Relaxed structures: P-3m1 HfS2(0001) on Fm-3m PbSe(100)

5 cells of HfS2(0001) on 3 of PbSe(100), with [1-100] along [001]; the film is strained by +1.6% and −2.3% in the plane and +0.6% along its normal. The learned potential PET-MAD placed the film on the substrate, for up to three pairs of terminations. DFT then relaxed up to 6 Å on each side of the interface, with the rest of the substrate held and the rest of the film rigid, and the same atoms of each slab alone.

The strained slab of P-3m1 HfS2(0001) alone (20 Hf and 40 S atoms), relaxed in r2SCAN+rVV10:
60
Lattice="4.3452 4.3452 0 -8.6904 4.3452 0 0 0 33.6" pbc="T T F"
S 0.551 1.14 6.511
S -5.532 2.878 6.511
S -2.054 3.749 6.512
S 1.42 4.617 6.514
S -4.662 6.355 6.51
Hf -6.124 4.887 7.949
Hf -3.516 2.283 7.954
Hf -0.041 3.151 7.957
Hf 3.436 4.019 7.953
Hf -2.648 5.758 7.954
S -1.503 1.694 9.395
S 1.974 2.562 9.392
S -4.111 4.302 9.392
S -0.635 5.172 9.393
S -3.242 7.778 9.392
S 0.494 1.093 12.392
S -5.589 2.831 12.392
S -2.113 3.7 12.392
S 1.363 4.569 12.392
S -4.72 6.307 12.392
Hf -3.574 2.241 13.836
Hf -0.098 3.11 13.836
Hf 3.379 3.979 13.836
Hf -6.181 4.848 13.836
Hf -2.705 5.717 13.836
S -1.56 1.65 15.278
S 1.916 2.519 15.278
S -4.168 4.257 15.278
S -0.691 5.126 15.278
S -3.298 7.733 15.278
S 0.494 1.093 18.313
S -5.589 2.831 18.313
S -2.113 3.7 18.313
S 1.363 4.569 18.313
S -4.72 6.307 18.313
Hf -3.574 2.241 19.756
Hf -0.098 3.11 19.756
Hf 3.379 3.979 19.756
Hf -6.181 4.848 19.756
Hf -2.705 5.717 19.756
S -1.56 1.65 21.199
S 1.916 2.519 21.199
S -4.168 4.257 21.199
S -0.691 5.126 21.199
S -3.298 7.733 21.199
S 0.455 1.053 24.209
S -2.152 3.66 24.209
S 1.324 4.529 24.209
S -4.759 6.267 24.209
S -1.283 7.136 24.209
Hf -3.615 2.195 25.648
Hf -0.139 3.064 25.648
Hf 3.337 3.933 25.648
Hf -6.222 4.802 25.648
Hf -2.746 5.671 25.648
S -1.599 1.608 27.09
S 1.877 2.477 27.09
S -4.206 4.215 27.09
S -0.73 5.085 27.09
S -3.337 7.692 27.09
